Relaxed structures from a DFT study of the 180° domain wall on (10-10) in R3c LiNbO3

They can include metastable forms and reference structures, such as a clean host or a free molecule. Learned potentials proposed many of the starting structures, and made any amorphous part.

The unit cell (LiNbO3), relaxed in r2SCAN+rVV10:
{"group": "R3c", "cell": {"a": 5.014, "c": 14.011}, "sites": [["Li", "6a", 0, 0, 0.3021], ["Nb", "6a", 0, 0, 0.017], ["O", "18b", 0.0368, 0.346, 0.5803]]}

The unit cell (LiNbO3), relaxed in LDA:
{"group": "R3c", "cell": {"a": 4.967, "c": 13.869}, "sites": [["Li", "6a", 0, 0, 0.3021], ["Nb", "6a", 0, 0, 0.0155], ["O", "18b", 0.0366, 0.3472, 0.5808]]}

The unit cell (LiNbO3), relaxed in HSE06:
{"group": "R3c", "cell": {"a": 5.029, "c": 14.005}, "sites": [["Li", "6a", 0, 0, 0.3011], ["Nb", "6a", 0, 0, 0.0174], ["O", "18b", 0.041, 0.3443, 0.5805]]}

The unit cell (LiNbO3), relaxed in r2SCAN:
{"group": "R3c", "cell": {"a": 5.035, "c": 14.051}, "sites": [["Li", "6a", 0, 0, 0.3017], ["Nb", "6a", 0, 0, 0.0172], ["O", "18b", 0.0385, 0.3452, 0.5804]]}

The unit cell (LiNbO3), relaxed in PBEsol:
{"group": "R3c", "cell": {"a": 5.03, "c": 13.996}, "sites": [["Li", "6a", 0, 0, 0.1985], ["Nb", "6a", 0, 0, 0.4836], ["O", "18b", 0.0124, 0.3733, 0.7526]]}
